Relaxed structures: AlAs/In0.8125Al0.1875P on In0.8125Al0.1875P(001)

Each layer is strained to the substrate's lattice, and an alloy is one quasirandom cell.

A superlattice of the two layers (Al29As24In19P24), relaxed in r2SCAN:
96
Lattice="8.2109 0 0 0 8.2109 0 0 0 33.9752" pbc="T T T"
Al 4.127 4.125 0.7
Al 8.188 4.123 0.69
Al 4.127 8.192 0.696
Al 8.188 8.191 0.658
As 2.049 4.127 2.048
As 2.043 8.189 2.035
As 6.161 4.108 2.095
As 6.167 8.207 2.082
Al 2.049 2.051 3.412
Al 2.049 6.16 3.45
Al 6.162 2.05 3.458
Al 6.162 6.16 3.466
As 0.011 2.052 4.825
As 4.095 2.051 4.82
As 0.004 6.159 4.841
As 4.101 6.16 4.836
Al 0.005 0.003 6.214
Al 4.101 0.003 6.212
Al 0.005 4.102 6.214
Al 4.102 4.102 6.213
As 2.053 0.001 7.598
As 6.159 0.002 7.591
As 2.052 4.105 7.602
As 6.16 4.104 7.595
Al 2.051 2.05 8.979
Al 6.161 2.05 8.978
Al 2.051 6.161 8.981
Al 6.161 6.161 8.979
As 0.001 2.044 10.366
As 4.105 2.051 10.352
As 0.002 6.167 10.372
As 4.104 6.16 10.359
Al 4.103 0.005 11.739
Al 0.004 4.101 11.737
Al 4.103 4.102 11.734
Al 0.003 0.004 11.773
As 6.139 0.005 13.137
As 2.054 4.096 13.122
As 6.158 4.101 13.105
As 2.074 0.011 13.153
Al 2.074 2.068 14.547
Al 6.142 2.067 14.512
Al 2.072 6.145 14.504
Al 6.141 6.145 14.493
As 8.207 6.172 15.814
As 8.193 2.04 15.861
As 4.129 2.153 15.941
As 4.111 6.056 15.893
Al 4.127 4.129 17.425
In 8.185 4.128 17.418
In 4.129 8.188 17.414
In 8.181 8.188 17.469
P 2.154 4.111 18.754
P 6.053 4.213 18.855
P 2.073 8.21 18.887
P 6.128 8.105 18.987
In 2.095 2.095 20.305
In 6.118 2.09 20.307
In 2.091 6.12 20.314
Al 6.119 6.121 20.317
P 8.11 6.141 21.645
P 0.003 2.06 21.731
P 4.207 6.051 21.768
P 4.106 2.156 21.855
Al 4.122 4.121 23.19
In 8.195 4.122 23.189
In 4.12 8.19 23.191
In 8.193 8.187 23.187
P 2.158 4.118 24.552
P 6.052 4.105 24.578
P 6.147 0 24.7
P 2.062 8.204 24.673
In 2.096 2.095 26.128
In 6.12 2.093 26.132
In 2.094 6.12 26.122
In 6.117 6.117 26.127
P 0 6.137 27.548
P 8.204 2.073 27.576
P 4.119 2.159 27.708
P 4.105 6.052 27.682
In 8.188 8.194 29.033
Al 4.121 4.123 29.08
In 8.192 4.121 29.073
In 4.123 8.196 29.071
P 2.153 4.106 30.421
P 2.04 0.003 30.501
P 6.056 4.208 30.507
P 6.166 8.11 30.587
In 2.07 2.076 31.949
In 6.141 2.072 31.938
In 2.069 6.139 31.947
Al 6.141 6.141 31.938
P 8.106 6.137 33.333
P 8.206 2.069 33.429
P 4.21 6.157 33.369
P 4.11 2.054 33.466
